Relaxed structures: P-6m2 TaN(10-11) on Pnma CuSbS2(001)

4 cells of TaN(10-11) on 2 of CuSbS2(001), with [1-210] along [100]; the film is strained by +3.1% and −1.8% in the plane and +0.0% along its normal. The learned potential PET-MAD placed the film on the substrate, for up to three pairs of terminations. DFT then relaxed up to 6 Å on each side of the interface, with the rest of the substrate held and the rest of the film rigid, and the same atoms of each slab alone.

The interface (16 Cu, 28 N, 32 S, 16 Sb and 28 Ta atoms), relaxed in r2SCAN+rVV10:
120
Lattice="0 6.0424 0 -7.5376 0 0 0 0 53.76" pbc="T T F"
Sb -6.59 4.495 6.624
Sb -2.821 4.495 6.624
S -6.591 0.781 7.003
S -2.822 0.781 7.003
Cu -4.704 1.495 8.071
Cu -0.935 1.495 8.071
S -4.707 3.757 8.201
S -0.938 3.757 8.201
S -4.715 0.765 10.237
S -0.946 0.765 10.237
Cu -4.712 4.528 10.336
Cu -0.943 4.528 10.336
S -6.595 3.774 11.394
S -2.827 3.774 11.394
Sb -6.595 1.37 11.879
Sb -2.827 1.37 11.879
Sb -4.711 4.672 13.712
Sb -0.942 4.672 13.712
S -4.711 2.269 14.196
S -0.942 2.269 14.196
Cu -6.595 1.515 15.279
Cu -2.827 1.515 15.279
S -6.595 5.284 15.366
S -2.827 5.284 15.366
S -6.595 2.263 17.432
S -2.827 2.263 17.432
Cu -6.595 4.536 17.518
Cu -2.827 4.536 17.518
S -4.711 5.29 18.602
S -0.942 5.29 18.602
Sb -4.711 1.651 19.086
Sb -0.942 1.651 19.086
Sb -6.595 4.391 20.919
Sb -2.827 4.391 20.919
S -6.595 0.752 21.404
S -2.827 0.752 21.404
Cu -4.711 1.506 22.487
Cu -0.942 1.506 22.487
S -4.711 3.78 22.573
S -0.942 3.78 22.573
S -4.711 0.758 24.64
S -0.942 0.758 24.64
Cu -4.711 4.527 24.726
Cu -0.942 4.527 24.726
S -6.595 3.774 25.809
S -2.827 3.774 25.809
Sb -6.595 1.37 26.294
Sb -2.827 1.37 26.294
Sb -4.711 4.672 28.127
Sb -0.942 4.672 28.127
S -4.711 2.269 28.611
S -0.942 2.269 28.611
Cu -6.593 1.46 29.605
Cu -2.815 1.581 29.736
S -6.586 5.176 29.809
S -2.813 5.344 29.776
S -3.174 2.745 31.723
Cu -6.656 3.947 31.651
S -6.711 1.63 31.837
Cu -3.386 4.832 32.736
Sb -4.631 1.088 32.927
Sb -1.137 3.119 33.119
S -1.639 6.012 33.609
S -5.511 4.398 33.653
Ta -1.948 1.454 35.546
Ta -5.695 2.904 35.573
Ta -1.959 4.499 35.565
Ta -5.725 5.959 35.585
N -7.326 1.434 35.95
N -3.567 2.936 35.967
N -7.37 4.456 35.987
N -3.598 5.963 35.992
Ta -4.072 1.426 37.465
Ta -0.313 2.947 37.453
Ta -4.082 4.447 37.459
Ta -0.319 5.966 37.457
N -1.923 1.437 37.787
N -5.691 2.941 37.777
N -1.926 4.455 37.797
N -5.693 5.956 37.781
Ta -6.212 1.431 39.373
Ta -2.44 2.942 39.375
Ta -6.21 4.452 39.369
Ta -2.44 5.962 39.371
N -4.051 1.429 39.688
N -0.279 2.942 39.684
N -4.05 4.451 39.687
N -0.279 5.963 39.686
Ta -0.806 1.43 41.266
Ta -4.574 2.941 41.266
Ta -0.806 4.452 41.266
Ta -4.574 5.962 41.266
N -6.179 1.431 41.589
N -2.41 2.941 41.589
N -6.179 4.452 41.589
N -2.41 5.963 41.589
Ta -2.931 1.431 43.165
Ta -6.7 2.941 43.165
Ta -2.931 4.452 43.165
Ta -6.7 5.962 43.165
N -0.759 1.43 43.46
N -4.528 2.94 43.46
N -0.759 4.451 43.46
N -4.528 5.962 43.46
Ta -5.051 1.43 45.071
Ta -1.282 2.94 45.071
Ta -5.051 4.451 45.071
Ta -1.282 5.962 45.071
N -2.892 1.429 45.377
N -6.661 2.94 45.377
N -2.892 4.45 45.377
N -6.661 5.961 45.377
Ta -7.245 1.429 46.948
Ta -3.477 2.939 46.948
Ta -7.245 4.45 46.948
Ta -3.477 5.961 46.948
N -4.938 1.43 47.205
N -1.169 2.94 47.205
N -4.938 4.451 47.205
N -1.169 5.961 47.205

The strained slab of P-6m2 TaN(10-11) alone (28 N and 28 Ta atoms), relaxed in r2SCAN+rVV10:
56
Lattice="0 6.0424 0 -7.5376 0 0 0 0 25.6" pbc="T T F"
Ta -1.876 1.392 6.972
Ta -5.645 2.902 6.972
Ta -1.876 4.413 6.972
Ta -5.645 5.924 6.972
N -7.33 1.392 7.329
N -3.561 2.902 7.329
N -7.33 4.413 7.329
N -3.561 5.924 7.329
Ta -4.046 1.392 8.841
Ta -0.277 2.902 8.841
Ta -4.046 4.413 8.841
Ta -0.277 5.924 8.841
N -1.892 1.392 9.152
N -5.661 2.902 9.152
N -1.892 4.413 9.152
N -5.661 5.924 9.152
Ta -6.174 1.392 10.75
Ta -2.405 2.902 10.75
Ta -6.174 4.413 10.75
Ta -2.405 5.924 10.75
N -4.015 1.392 11.066
N -0.246 2.902 11.066
N -4.015 4.413 11.066
N -0.246 5.924 11.066
Ta -0.773 1.392 12.645
Ta -4.542 2.902 12.645
Ta -0.773 4.413 12.645
Ta -4.542 5.924 12.645
N -6.146 1.392 12.968
N -2.377 2.903 12.968
N -6.146 4.413 12.968
N -2.377 5.924 12.968
Ta -2.898 1.392 14.544
Ta -6.667 2.903 14.544
Ta -2.898 4.413 14.544
Ta -6.667 5.924 14.544
N -0.726 1.391 14.839
N -4.495 2.902 14.839
N -0.726 4.412 14.839
N -4.495 5.923 14.839
Ta -5.018 1.391 16.45
Ta -1.249 2.902 16.45
Ta -5.018 4.412 16.45
Ta -1.249 5.923 16.45
N -2.859 1.391 16.756
N -6.628 2.901 16.756
N -2.859 4.412 16.756
N -6.628 5.922 16.756
Ta -7.213 1.39 18.327
Ta -3.444 2.901 18.327
Ta -7.213 4.412 18.327
Ta -3.444 5.922 18.327
N -4.905 1.391 18.584
N -1.136 2.902 18.584
N -4.905 4.412 18.584
N -1.136 5.923 18.584
